Relaxed structures: Fm-3m DyH2(110) on P21/m HfS3(001)

1 cell of DyH2(110) on 1 of HfS3(001), with [1-10] along [010]; the film is strained by −1.4% and −1.7% in the plane and +0.7% along its normal. The learned potential PET-MAD placed the film on the substrate, for up to three pairs of terminations. DFT then relaxed up to 6 Å on each side of the interface, with the rest of the substrate held and the rest of the film rigid, and the same atoms of each slab alone.

The interface (7 Dy, 14 H, 6 Hf and 18 S atoms), relaxed in r2SCAN+rVV10:
45
Lattice="3.5909 0 0 0 5.0957 0 0 0 51.2" pbc="T T F"
S 0.893 1.917 6.904
S 0.899 4.937 6.894
Hf 2.691 0.877 8.453
S 2.692 3.425 9.354
S 0.897 0.874 10.302
Hf 0.898 3.424 11.199
S 2.693 2.38 12.744
S 2.693 4.452 12.76
S 0.898 1.025 15.802
S 0.898 3.098 15.817
Hf 2.693 2.054 17.363
S 2.693 4.603 18.264
S 0.898 2.053 19.216
Hf 0.898 4.602 20.117
S 2.693 0.535 21.678
S 2.693 3.558 21.663
S 0.898 2.203 24.721
S 0.898 4.276 24.736
Hf 2.693 3.232 26.281
S 2.696 0.685 27.234
S 0.9 3.232 28.113
Hf 0.901 0.684 29.117
S 2.698 1.99 30.512
S 2.698 4.473 30.511
Dy 2.719 0.682 32.843
H 0.924 1.907 33.163
H 0.924 4.551 33.163
H 2.722 1.937 34.832
H 2.722 4.521 34.832
Dy 0.927 3.229 34.874
Dy 2.724 0.681 36.707
H 0.929 1.956 36.704
H 0.929 4.502 36.704
H 2.726 1.943 38.544
Dy 0.929 3.228 38.543
H 2.724 4.514 38.542
Dy 2.726 0.679 40.378
H 0.929 1.988 40.395
H 0.929 4.469 40.398
H 2.728 1.946 42.243
H 2.726 4.51 42.24
Dy 0.933 3.228 42.286
Dy 2.734 0.678 43.927
H 0.936 1.923 44.243
H 0.94 4.532 44.242

The strained slab of Fm-3m DyH2(110) alone (7 Dy and 14 H atoms), relaxed in r2SCAN+rVV10:
21
Lattice="3.5909 0 0 0 5.0957 0 0 0 25.6" pbc="T T F"
H 0.943 1.939 7.205
H 0.943 4.514 7.205
Dy 2.739 0.679 7.483
H 2.738 1.968 9.133
Dy 0.943 3.227 9.112
H 2.738 4.486 9.133
Dy 2.737 0.679 10.971
H 0.941 1.987 10.975
H 0.941 4.467 10.975
H 2.737 1.941 12.803
Dy 0.94 3.227 12.801
H 2.735 4.512 12.8
Dy 2.737 0.678 14.636
H 0.94 1.987 14.653
H 0.94 4.468 14.656
H 2.74 1.944 16.502
Dy 0.944 3.226 16.544
H 2.737 4.509 16.499
Dy 2.745 0.676 18.186
H 0.947 1.921 18.502
H 0.951 4.53 18.5
